Relaxed point defects in Rb3LaO3 (C2/m)

Each is one defect in a periodic cell, named by the atoms that it adds and removes. Nearby atoms may have rearranged, and its site needn't be the most stable one. Unless it was free, the lattice is the bulk crystal's, which may come from another functional.

One O vacancy (La8O23Rb24, charge +2), relaxed in r2SCAN+rVV10:
55
Lattice="4.7827 6.1569 -7.1394 -4.7827 6.1569 7.1394 10.9246 6.1569 7.1406" pbc="T T T"
Rb 4.167 9.195 -3.412
Rb 8.117 9.348 -3.41
O 3.862 6.154 -3.002
La 6.114 6.162 -2.651
O 10.532 10.512 -1.656
O 2.738 10.545 -1.471
Rb 1.48 6.148 -1.377
O 6.531 7.801 -1.42
Rb 7.949 9.896 0.062
Rb 3.966 3.709 0.2
Rb 3.963 8.603 0.183
Rb 6.584 6.16 1.046
Rb 2.591 12.336 0.971
Rb 10.541 12.329 0.976
O 12.956 10.694 1.568
O 9.106 7.945 1.713
O 1.064 4.265 1.798
O 1.062 8.052 1.804
O 4.78 10.597 1.884
La 14.229 12.307 1.915
O 8.084 12.321 2.172
O 4.183 6.158 2.263
La 1.917 6.157 2.578
La 5.855 12.31 2.734
Rb 11.366 9.222 3.375
Rb 7.336 15.342 3.534
Rb 7.36 9.282 3.553
Rb 3.342 9.123 3.708
Rb -0.578 9.274 3.771
La 8.926 12.315 4.439
La -2.83 6.159 4.617
La 4.858 6.157 4.552
O 2.611 6.162 4.857
O 6.702 12.304 4.983
O 9.945 10.585 5.319
O 9.942 14.043 5.328
O 5.762 7.95 5.489
O -2.04 7.921 5.686
O 1.752 10.67 5.704
Rb 8.085 6.141 5.944
Rb 0.445 6.124 6.4
Rb 4.41 12.303 6.379
Rb 11.04 8.763 6.925
Rb 11.054 15.863 6.926
Rb 7.038 9.916 7.094
Rb 7.032 14.712 7.084
Rb 3.155 8.571 7.183
Rb 9.745 12.322 7.92
O 8.196 7.784 8.718
O 4.317 10.518 8.852
O -0.018 7.87 9.047
O 7.427 12.308 9.446
La 5.176 12.309 9.809
Rb 6.577 9.245 10.519
O 5.84 12.314 12.156

One O vacancy (La8O23Rb24, charge +1, atomic moments summing to 0.3 μB), loosely relaxed in r2SCAN+rVV10:
55
Lattice="4.7827 6.1569 -7.1394 -4.7827 6.1569 7.1394 10.9246 6.1569 7.1406" pbc="T T T"
Rb 4.16 9.237 -3.549
O 3.574 6.147 -2.568
La 5.859 6.164 -2.506
O 10.581 10.516 -1.677
O 6.588 7.857 -1.454
O 2.767 10.543 -1.541
Rb 1.347 6.138 -1.033
Rb 0.124 2.547 -0.162
Rb 0.142 9.768 -0.151
Rb 7.91 9.908 0.046
Rb 4.002 3.731 0.095
Rb 3.994 8.58 0.079
Rb 10.494 12.331 0.897
Rb 2.711 12.357 0.92
Rb 6.637 6.171 1.035
O 12.897 10.628 1.637
O 1.078 4.339 1.724
O 1.082 7.983 1.738
O 9.089 7.964 1.67
O 5.034 10.521 1.756
O 4.245 6.162 2.23
O 8.155 12.323 2.219
La 14.016 12.307 2.292
La 1.986 6.158 2.572
La 5.924 12.308 2.672
Rb 11.285 9.2 3.442
Rb 7.385 9.287 3.545
Rb 7.362 15.342 3.516
Rb 3.393 3.141 3.638
Rb -0.581 9.234 3.646
Rb 3.39 9.179 3.606
La 4.937 6.161 4.52
La 8.918 12.319 4.495
La -2.869 6.159 4.606
O 2.694 6.168 4.852
O 6.684 12.297 4.948
O 9.831 10.547 5.409
O 9.82 14.085 5.431
O 5.816 7.945 5.475
O -2.019 7.926 5.616
O 1.801 10.617 5.668
Rb 8.194 6.131 6.088
Rb 0.482 6.095 6.293
Rb 4.369 12.292 6.29
Rb 7.045 9.899 7.093
Rb 7.038 14.726 7.077
Rb 3.105 8.555 7.165
Rb 9.687 12.334 7.98
O 8.13 7.849 8.796
O 4.3 10.505 8.799
O 0.238 7.946 8.921
O 7.436 12.305 9.446
La 5.169 12.31 9.72
Rb 6.489 9.264 10.595
O 5.791 12.306 12.024

One Rb vacancy (La8O24Rb23, charge -1), loosely relaxed in r2SCAN+rVV10:
55
Lattice="4.7827 6.1569 -7.1394 -4.7827 6.1569 7.1394 10.9246 6.1569 7.1406" pbc="T T T"
O 5.001 6.167 -5.043
Rb 4.365 9.154 -3.655
La 5.909 6.159 -2.813
O 3.696 6.157 -2.248
O 6.732 7.927 -1.801
O 2.739 10.408 -1.831
O 10.656 10.535 -1.682
Rb 1.344 6.145 -0.867
Rb 3.939 3.73 -0.063
Rb 3.924 8.589 -0.063
Rb 7.753 9.886 -0.068
Rb 0.214 2.285 0.044
Rb 0.186 10.028 0.053
Rb 6.475 6.177 0.858
Rb 10.466 12.31 0.937
O 1.245 4.374 1.647
O 1.242 7.939 1.643
O 8.988 7.922 1.592
O 5.372 10.401 1.65
O 12.826 10.545 1.708
O 4.239 6.161 2.386
O 8.24 12.313 2.381
La 5.982 12.311 2.596
La 13.745 12.311 2.638
La 1.974 6.159 2.706
Rb 3.558 3.121 3.438
Rb 3.563 9.195 3.439
Rb -0.408 9.315 3.499
Rb 7.466 9.274 3.529
Rb 11.328 9.16 3.624
La -2.934 6.156 4.62
La 4.853 6.156 4.674
La 8.879 12.309 4.659
O 6.599 12.304 4.895
O 2.554 6.161 5.029
O -2.047 8.062 5.315
O 1.941 10.54 5.333
O 5.87 7.935 5.458
O 9.82 10.539 5.573
O 9.812 14.08 5.58
Rb 4.277 12.309 6.217
Rb 8.267 6.162 6.279
Rb 0.039 6.156 6.492
Rb 2.967 8.585 7.067
Rb 6.984 14.756 7.139
Rb 6.978 9.868 7.15
Rb 9.69 12.325 8.092
O 4.201 10.552 8.722
O 0.585 8.066 8.793
O 8.014 7.911 8.859
O 7.396 12.311 9.464
La 5.107 12.311 9.67
Rb 2.68 9.198 10.661
Rb 6.536 9.304 10.776
O 5.709 12.302 11.968

One interstitial O atom (La8O25Rb24, charge -2), relaxed in r2SCAN+rVV10:
57
Lattice="4.7827 6.1569 -7.1394 -4.7827 6.1569 7.1394 10.9246 6.1569 7.1406" pbc="T T T"
O 5.169 6.043 -4.831
Rb 4.437 9.15 -3.614
Rb 8.295 9.321 -3.429
La 5.775 6.116 -2.533
O 3.498 6.193 -2.313
O 2.981 10.58 -1.757
O 6.645 7.939 -1.672
O 10.341 10.482 -1.513
Rb 1.234 5.95 -0.918
Rb 3.845 8.581 0.003
Rb 7.917 9.931 -0.02
Rb 3.952 3.743 0.074
Rb 6.56 6.363 0.939
Rb 2.631 12.432 0.878
Rb 10.448 12.383 0.863
O 9.221 7.935 1.483
O 1.198 4.265 1.562
O 12.957 10.504 1.605
O 0.935 7.865 1.686
O 4.911 10.54 1.743
O 4.18 6.289 2.109
O 8.128 12.237 2.198
La 13.821 12.307 2.529
La 1.993 6.099 2.563
La 5.89 12.289 2.651
Rb 11.318 9.106 3.376
O 7.403 6.134 3.557
Rb 7.417 9.027 3.565
Rb 3.396 9.091 3.642
Rb -0.505 9.283 3.58
La 5.16 6.167 4.424
La -2.889 6.185 4.544
La 8.894 12.276 4.463
O 2.688 6.042 4.763
O 6.661 12.359 4.918
O 9.739 10.447 5.344
O 9.903 14.005 5.374
O -2.074 8.019 5.525
O 5.501 8.037 5.599
O 1.829 10.48 5.557
Rb 0.462 6.111 6.24
Rb 8.247 6.091 6.182
Rb 4.355 12.107 6.271
Rb 10.873 8.539 7.039
Rb 6.962 9.891 7.124
Rb 6.843 14.645 7.115
Rb 10.844 16.016 7.116
Rb 3.094 8.527 7.172
Rb 9.561 12.368 8.011
O 8.259 7.97 8.722
O 4.572 10.362 8.704
O 0.233 7.924 8.877
O 7.337 12.44 9.488
La 4.869 12.258 9.841
Rb 6.66 9.322 10.649
Rb 2.636 9.406 10.725
O 5.851 12.135 12.162

One interstitial Rb atom (La8O24Rb25, charge +1), loosely relaxed in r2SCAN+rVV10:
57
Lattice="4.7827 6.1569 -7.1394 -4.7827 6.1569 7.1394 10.9246 6.1569 7.1406" pbc="T T T"
O 5.179 6.225 -5.017
Rb 8.104 9.161 -3.613
La 5.717 6.11 -2.7
O 3.444 5.954 -2.512
O 10.537 10.322 -1.682
O 2.755 10.492 -1.661
O 6.538 7.866 -1.646
Rb 1.268 6.081 -0.921
Rb 4.165 3.681 -0.122
Rb 3.995 8.585 -0.134
Rb 7.847 9.863 -0.122
Rb 0.484 2.512 0.028
Rb 0.469 9.808 0.046
Rb 10.614 12.16 0.759
Rb 6.566 6.463 0.851
Rb 2.767 12.241 0.889
O 12.99 10.277 1.507
O 5.243 10.441 1.538
O 8.949 7.924 1.69
O 1.474 7.98 1.708
O 0.9 4.497 1.769
O 4.424 5.668 2.257
La 13.823 12.168 2.327
O 8.321 12.45 2.284
La 6.038 12.266 2.486
La 2.161 6.087 2.563
Rb -0.736 2.963 3.397
Rb 7.294 9.339 3.401
Rb 11.357 9.149 3.473
Rb -0.457 9.181 3.533
Rb 3.518 9.163 3.475
La 5.052 6.027 4.516
La -3.024 6.052 4.552
La 8.871 12.256 4.6
O 6.582 12.233 4.824
O 2.812 6.083 4.859
O 1.816 10.435 5.331
O -2.08 7.853 5.422
O 5.802 7.958 5.365
O 9.63 10.327 5.432
O 9.862 13.963 5.628
Rb 8.514 16.439 5.895
Rb 0.402 6.048 6.039
Rb 8.535 7.688 6.019
Rb 4.167 11.944 6.032
Rb 3.201 8.428 6.937
Rb 6.82 10.105 7.233
Rb 6.498 14.332 7.169
Rb 9.639 12.571 8.191
O 4.159 10.523 8.628
O 0.173 7.801 8.731
O 8.006 7.849 8.761
O 7.176 12.226 9.398
La 4.928 12.24 9.758
Rb 2.113 9.326 10.122
Rb 6.315 9.1 10.547
O 5.627 12.098 12.058

O in place of one Rb atom (La8O25Rb23, charge -1), loosely relaxed in r2SCAN+rVV10:
56
Lattice="4.7827 6.1569 -7.1394 -4.7827 6.1569 7.1394 10.9246 6.1569 7.1406" pbc="T T T"
O 4.914 6.166 -5.07
Rb 4.42 9.141 -3.57
La 5.907 6.119 -2.873
O 3.703 6.237 -2.242
O 6.834 7.881 -1.935
O 2.701 10.454 -1.913
O 10.679 10.614 -1.639
Rb 1.323 6.056 -0.876
Rb 7.817 9.874 -0.181
Rb 4.055 3.774 -0.136
Rb 3.678 8.66 0.003
Rb 0.177 10.065 0.031
Rb 0.219 2.286 0.072
Rb 6.409 6.309 0.786
Rb 10.427 12.279 0.928
O 5.513 10.242 1.512
O 1.159 7.909 1.627
O 8.891 7.905 1.553
O 1.207 4.365 1.667
O 4.175 10.968 1.714
O 12.759 10.57 1.781
O 4.204 6.16 2.353
O 8.196 12.193 2.382
La 5.936 12.412 2.589
La 1.945 6.155 2.701
La 13.683 12.361 2.672
Rb 3.555 3.138 3.329
Rb -0.528 9.322 3.405
Rb 7.503 9.309 3.511
Rb 3.502 9.147 3.6
Rb 11.254 9.178 3.649
La -2.972 6.207 4.582
La 4.876 6.188 4.63
La 8.83 12.337 4.649
O 6.541 12.526 4.838
O 2.588 6.153 5.013
O -2.087 8.098 5.327
O 5.826 8.018 5.391
O 1.826 10.518 5.392
O 9.837 14.073 5.543
O 9.693 10.535 5.587
Rb 4.253 12.273 6.194
Rb 8.257 6.282 6.307
Rb 0.013 6.192 6.456
Rb 3.014 8.6 7.096
Rb 6.962 9.878 7.152
Rb 6.985 14.781 7.153
Rb 9.673 12.288 8.088
O 4.273 10.529 8.713
O 7.947 7.92 8.829
O 0.73 8.167 8.793
O 7.357 12.453 9.424
La 5.077 12.332 9.648
Rb 2.711 9.279 10.723
Rb 6.527 9.335 10.755
O 5.673 12.336 11.949

O in place of one Rb atom (La8O25Rb23, charge -3), relaxed in r2SCAN+rVV10:
56
Lattice="4.7827 6.1569 -7.1394 -4.7827 6.1569 7.1394 10.9246 6.1569 7.1406" pbc="T T T"
O 4.997 6.242 -5.162
Rb 4.252 9.11 -3.632
La 6.101 6.183 -2.934
O 3.592 6.029 -2.407
O 2.624 10.402 -1.813
O 10.701 10.536 -1.793
O 6.309 8.057 -1.722
Rb 1.36 6.054 -0.899
Rb 7.737 9.929 -0.182
Rb 4.121 3.831 -0.091
Rb 3.91 8.598 -0.127
Rb 0.309 2.329 0.028
Rb 0.162 10.005 0.063
Rb 6.451 6.477 0.746
Rb 10.433 12.304 0.878
O 8.978 7.894 1.487
O 5.502 10.32 1.535
O 12.862 10.471 1.593
O 1.058 4.439 1.711
O 1.168 7.974 1.716
O 4.197 6.107 2.235
O 8.267 12.351 2.4
La 13.764 12.274 2.557
La 1.954 6.176 2.71
La 5.758 12.277 2.65
Rb 3.443 2.844 3.297
Rb 3.438 9.465 3.34
Rb 7.495 9.319 3.42
Rb 11.369 9.151 3.517
O 3.588 12.329 3.521
Rb -0.446 9.364 3.618
Rb 11.244 15.428 3.614
La 4.92 6.137 4.51
La -2.975 6.156 4.622
La 8.899 12.303 4.598
O 2.644 6.19 5.002
O 6.696 12.148 4.998
O 5.99 7.858 5.351
O -2.063 8.024 5.373
O 1.678 10.522 5.489
O 9.976 10.54 5.47
O 9.733 14.135 5.591
Rb 4.294 12.093 6.135
Rb 8.262 6.107 6.245
Rb 0.041 6.174 6.508
Rb 2.98 8.525 7.015
Rb 6.988 14.716 7.006
Rb 7.014 9.825 7.08
Rb 9.69 12.439 8.037
O 0.728 8.071 8.674
O 4.411 10.431 8.686
O 7.896 7.881 8.864
O 7.43 12.397 9.456
La 5.139 12.3 9.571
Rb 2.684 9.141 10.495
O 5.659 12.319 11.876

Rb in place of one La atom (La7O24Rb25, charge -2), loosely relaxed in r2SCAN+rVV10:
56
Lattice="4.7827 6.1569 -7.1394 -4.7827 6.1569 7.1394 10.9246 6.1569 7.1406" pbc="T T T"
O 4.857 6.153 -5.654
Rb 4.399 9.031 -3.337
Rb 6.104 6.153 -3.007
O 3.407 6.201 -2.409
O 10.693 10.527 -1.754
O 2.809 10.569 -1.582
O 6.66 8.212 -1.464
Rb 1.324 6.141 -0.866
Rb 0.051 2.45 0.025
Rb 4.086 3.743 0.015
Rb 4.108 8.553 -0.006
Rb 0.058 9.861 0.029
Rb 7.97 9.993 0.029
Rb 6.428 6.13 0.587
Rb 2.674 12.313 0.95
Rb 10.488 12.319 0.86
O 9.099 7.99 1.623
O 12.672 10.56 1.687
O 1.038 4.376 1.819
O 1.036 7.939 1.83
O 5.011 10.539 1.788
O 4.244 6.151 2.178
O 8.174 12.315 2.286
La 13.806 12.321 2.516
La 2.008 6.155 2.652
La 5.923 12.309 2.687
Rb 7.463 9.286 3.515
Rb 11.358 9.155 3.607
Rb 3.411 3.172 3.674
Rb 3.4 9.144 3.663
Rb -0.392 9.445 3.803
La 5.068 6.157 4.429
La -2.915 6.161 4.61
La 8.911 12.313 4.558
O 2.838 6.148 4.906
O 6.664 12.318 4.963
O 5.894 7.947 5.388
O 9.741 10.517 5.484
O 9.748 14.102 5.494
O -2 7.92 5.562
O 1.826 10.225 5.664
Rb 4.266 12.365 6.176
Rb 0.487 6.169 6.263
Rb 8.379 6.151 6.333
Rb 3.196 8.481 7.145
Rb 6.976 9.891 7.114
Rb 7 14.747 7.113
Rb 9.679 12.315 8.083
O 4.31 10.481 8.748
O 7.899 7.922 8.814
O 0.224 7.926 8.937
O 7.42 12.316 9.45
La 5.138 12.308 9.647
Rb 2.672 9.18 10.636
Rb 6.598 9.305 10.767
O 5.729 12.297 11.906

Rb in place of one La atom (La7O24Rb25, charge -1, atomic moments summing to 0.8 μB), loosely relaxed in r2SCAN+rVV10:
56
Lattice="4.7827 6.1569 -7.1394 -4.7827 6.1569 7.1394 10.9246 6.1569 7.1406" pbc="T T T"
O 4.902 6.152 -5.478
Rb 4.353 9.06 -3.414
Rb 6.136 6.151 -2.933
O 3.487 6.202 -2.341
O 10.666 10.505 -1.726
O 2.801 10.554 -1.599
O 6.673 8.227 -1.483
Rb 1.316 6.144 -0.894
Rb 0.028 2.424 0.03
Rb 3.956 3.745 0.012
Rb 3.994 8.547 -0.007
Rb 0.042 9.885 0.031
Rb 7.959 10.025 0.045
Rb 6.436 6.117 0.668
Rb 2.655 12.306 0.927
Rb 10.532 12.32 0.894
O 9.041 7.963 1.583
O 5.033 10.526 1.744
O 12.716 10.553 1.7
O 1.092 4.359 1.789
O 1.081 7.949 1.801
O 4.238 6.154 2.21
O 8.178 12.316 2.245
La 5.937 12.31 2.646
La 13.806 12.325 2.582
La 1.991 6.153 2.672
Rb 7.472 9.284 3.536
Rb 7.465 15.336 3.523
Rb 3.477 3.191 3.612
Rb 3.474 9.122 3.6
Rb 11.34 9.163 3.591
Rb -0.456 9.417 3.71
La 5.063 6.153 4.468
La 8.931 12.314 4.542
La -2.9 6.158 4.59
O 2.823 6.145 4.924
O 6.664 12.32 4.918
O 5.87 7.963 5.412
O -2.015 7.935 5.539
O 9.751 10.52 5.494
O 9.764 14.098 5.503
O 1.829 10.201 5.643
Rb 0.449 6.177 6.245
Rb 4.333 12.391 6.211
Rb 8.397 6.151 6.356
Rb 6.996 9.903 7.127
Rb 7.029 14.74 7.132
Rb 3.189 8.448 7.166
Rb 9.662 12.306 8.082
O 4.234 10.521 8.709
O 7.944 7.934 8.819
O 0.237 7.937 8.889
O 7.385 12.314 9.432
La 5.109 12.31 9.658
Rb 6.585 9.301 10.748
O 5.743 12.298 11.915

La in place of one Rb atom (La9O24Rb23, charge +2), relaxed in r2SCAN+rVV10:
56
Lattice="4.7827 6.1569 -7.1394 -4.7827 6.1569 7.1394 10.9246 6.1569 7.1406" pbc="T T T"
O 5.629 6.155 -4.982
Rb 4.174 9.255 -3.462
O 3.575 6.162 -2.544
La 5.874 6.157 -2.524
O 10.652 10.545 -1.687
O 6.571 7.947 -1.468
Rb 1.313 6.159 -1.095
O 2.727 10.794 -1.094
Rb 8.13 9.892 -0.07
Rb 4.016 3.751 0.114
Rb 4.03 8.567 0.107
La 2.752 12.311 0.853
Rb 10.557 12.324 0.906
Rb 6.682 6.156 0.981
O 13.027 10.551 1.611
O 9.132 7.977 1.658
O 0.976 4.365 1.781
O 0.959 7.953 1.797
O 4.401 10.847 1.756
O 4.395 13.779 1.758
O 4.288 6.174 2.14
O 8.012 12.316 2.063
La 14.113 12.315 2.294
La 2.012 6.161 2.503
La 5.832 12.315 2.672
Rb 11.317 9.218 3.387
Rb 3.2 3.149 3.619
Rb 3.201 9.168 3.619
Rb 7.5 9.245 3.606
Rb 7.515 15.381 3.605
Rb -0.614 9.228 3.688
La 5.005 6.157 4.441
La 8.936 12.313 4.365
La -2.835 6.159 4.598
O 2.759 6.154 4.761
O 6.687 12.309 4.836
O 9.786 10.535 5.306
O 9.785 14.093 5.307
O 5.864 7.92 5.465
O 1.781 10.521 5.671
Rb 8.267 6.155 6.098
O -2.067 7.679 6.05
Rb 4.396 12.314 6.221
Rb 0.666 6.17 6.285
Rb 3.344 8.583 7.069
Rb 10.925 8.684 7.084
Rb 7.11 9.903 7.074
Rb 7.111 14.726 7.069
Rb 10.926 15.947 7.088
Rb 9.669 12.315 7.936
O 8.254 7.931 8.758
O 4.359 10.493 8.789
O 7.477 12.325 9.454
La 5.207 12.314 9.686
Rb 6.536 9.256 10.533
O 5.881 12.304 11.984

La in place of one Rb atom (La9O24Rb23, charge +1, atomic moments summing to 0.4 μB), relaxed in r2SCAN+rVV10:
56
Lattice="4.7827 6.1569 -7.1394 -4.7827 6.1569 7.1394 10.9246 6.1569 7.1406" pbc="T T T"
O 5.555 6.158 -4.936
O 3.545 6.147 -2.485
La 5.849 6.155 -2.498
O 10.662 10.523 -1.69
O 6.638 7.942 -1.511
Rb 1.295 6.146 -1.025
O 2.573 10.834 -0.983
Rb 8.086 9.913 -0.066
Rb 3.863 3.747 0.102
Rb 3.859 8.572 0.1
La 2.71 12.321 0.896
Rb 10.542 12.331 0.887
Rb 6.625 6.168 0.964
O 1.237 4.351 1.551
O 1.228 7.966 1.563
O 13.023 10.548 1.606
O 9.096 7.992 1.659
O 4.424 10.837 1.753
O 4.426 13.797 1.753
O 8.064 12.317 2.103
O 4.251 6.17 2.199
La 14.058 12.32 2.368
La 1.959 6.157 2.579
La 5.846 12.316 2.634
Rb 11.333 9.197 3.401
Rb -0.401 3.121 3.526
Rb -0.417 9.199 3.529
Rb 3.356 3.176 3.648
Rb 3.339 9.139 3.635
Rb 7.51 9.256 3.616
Rb 7.529 15.373 3.605
La 5.025 6.159 4.449
La 8.913 12.311 4.4
La -2.817 6.161 4.6
O 6.651 12.311 4.818
O 2.841 6.153 4.879
O 9.743 10.507 5.31
O 9.741 14.117 5.313
O 5.879 7.939 5.473
O 1.862 10.531 5.63
Rb 8.274 6.143 6.126
O -2.214 7.646 6.152
Rb 4.372 12.304 6.233
Rb 0.622 6.154 6.262
Rb 10.879 8.657 7.048
Rb 3.301 8.559 7.072
Rb 7.071 9.921 7.09
Rb 7.073 14.707 7.078
Rb 10.884 15.974 7.051
Rb 9.672 12.323 8.013
O 8.25 7.946 8.763
O 4.346 10.472 8.788
O 7.395 12.351 9.403
La 5.167 12.315 9.702
Rb 6.555 9.28 10.563
O 5.847 12.294 11.963

One O vacancy (La10O29Rb30), relaxed in r2SCAN+rVV10:
69
Lattice="8.7096 0 -7.1391 0 -12.3139 0 -10.9246 18.4708 -7.1406" pbc="T T T"
O -0.765 14.101 -12.609
O -1.801 6.075 -12.005
La -4.088 5.948 -11.779
La -0.123 12.29 -11.691
Rb 1.211 3.178 -10.973
Rb -2.99 9.053 -10.756
Rb -6.483 9.22 -10.514
Rb -2.496 3.062 -10.375
Rb 1.476 9.183 -10.252
La -4.993 12.339 -9.81
La 2.783 0.17 -9.718
La -1.237 6.282 -9.703
O 0.478 0.114 -9.498
O -3.513 6.088 -9.475
O -7.29 12.188 -9.405
O 4.395 6.19 -9.329
O -8.191 16.581 -8.962
O 3.254 2.182 -8.931
O 3.531 -1.735 -8.794
O -0.357 4.46 -8.802
O -7.999 7.821 -8.802
O -0.714 8.257 -8.754
O -4.448 14.202 -8.76
O -4.353 10.49 -8.741
Rb -1.589 -1.377 -8.216
Rb 6.247 -1.47 -8.099
Rb 2.352 4.697 -8.07
Rb -5.864 5.725 -8.056
Rb 0.153 2.127 -7.4
Rb 4.173 -4.116 -7.273
Rb -6.918 14.651 -7.263
Rb -6.674 10.023 -7.183
Rb -3.388 8.377 -7.12
Rb -3.115 3.788 -6.993
Rb -10.234 16.305 -6.953
Rb 5.504 -8.143 -6.792
Rb 1.367 -2.161 -6.805
Rb -4.174 0.268 -6.35
Rb -0.371 6.723 -6.368
Rb 3.364 1.393 -6.253
Rb -8.357 7.185 -6.173
Rb 7.284 -4.719 -6.061
O -5.65 4.31 -5.569
O 6.014 -10.598 -5.457
O -1.987 -1.796 -5.465
O 2.408 -8.325 -5.411
O 1.95 -4.461 -5.36
O 6.313 -2.217 -5.436
O -1.927 1.85 -5.351
O -5.849 7.992 -5.339
O 5.061 -6.038 -4.962
O 1.178 -0.005 -4.973
O -6.606 -0.011 -4.859
O -2.752 6.355 -4.864
La 2.875 -6.326 -4.501
La -1.084 -0.017 -4.519
La -5.01 6.126 -4.496
Rb -3.701 -3.06 -3.795
Rb 0.393 3.057 -3.776
Rb 4.333 -3.209 -3.712
Rb 0.437 -3.029 -3.462
Rb -3.425 3.185 -3.397
La 1.939 -0.018 -2.684
La -2.056 -5.973 -2.587
O -0.33 -0.013 -2.233
O -1.092 -7.834 -1.85
O -1.296 -4.102 -1.628
Rb 1.153 -6.189 -0.971
Rb -0.549 -10.178 -0.372

One La vacancy (La9O30Rb30, net moment 1 μB), relaxed in r2SCAN+rVV10:
69
Lattice="8.7096 0 -7.1391 0 -12.3139 0 -10.9246 18.4708 -7.1406" pbc="T T T"
O -0.365 10.171 -12.532
O -0.932 14.09 -12.482
O -3.966 16.764 -12.464
La -0.122 12.183 -11.616
La -4.16 6.313 -11.295
Rb 1.296 3.054 -11.04
Rb -2.644 9.526 -10.991
O -6.29 6.232 -10.56
Rb -2.233 3.311 -10.39
Rb 1.26 9.035 -10.321
Rb -6.469 9.149 -10.14
La -5.13 12.578 -9.747
La 2.748 0.003 -9.597
O 4.573 5.997 -9.577
O -2.297 6.949 -9.586
O -7.392 12.241 -9.456
O -1.232 7.874 -9.361
O 0.455 -0.227 -9.309
O -8.288 16.407 -9.009
O 3.559 -1.935 -8.857
O -4.217 10.746 -8.87
O 3.378 1.957 -8.751
O -4.396 2.18 -8.84
O -8.714 8.126 -8.778
O -0.186 4.083 -8.593
Rb -5.717 4.646 -8.18
Rb 2.56 4.554 -8.178
Rb -9.416 10.795 -8.066
Rb 6.151 -1.32 -7.969
Rb -1.976 -0.293 -7.856
Rb 4.16 -4.319 -7.637
Rb -7.732 14.216 -7.499
Rb -3.093 8.615 -7.292
Rb -10.426 16.309 -7.273
Rb 0.644 1.962 -7.212
Rb -0.339 6.547 -7.086
Rb 1.163 -2.129 -6.869
Rb -2.472 3.923 -6.876
Rb 5.697 -8.114 -6.715
Rb -6.21 10.355 -6.638
Rb 7.33 -4.516 -6.073
Rb -4.553 1.502 -6.083
Rb -8.363 7.598 -6.148
Rb 3.742 1.341 -5.996
O 1.959 -4.614 -5.75
O -1.591 -1.964 -5.604
O 6.571 -10.455 -5.489
O -5.395 4.08 -5.465
O 2.668 -8.346 -5.449
O -1.83 1.771 -5.346
O -5.768 8.006 -5.292
O 1.288 0.051 -4.99
O -2.485 6.273 -5.029
O 5.202 -5.896 -4.923
O -6.576 0.157 -4.749
La -4.768 6.082 -4.712
La 2.939 -6.291 -4.64
La -0.949 -0.132 -4.49
Rb 4.358 -2.783 -4.145
Rb 0.5 3.024 -3.897
Rb -3.497 -3.063 -3.818
Rb 0.456 -3.188 -3.546
Rb -3.34 3.098 -3.217
La 2.248 -0.014 -2.76
La -1.862 -6.013 -2.707
O -0.265 -0.322 -2.304
O -1.097 -7.919 -1.851
O -1.567 -4.044 -1.664
Rb -0.538 -10.422 -0.667
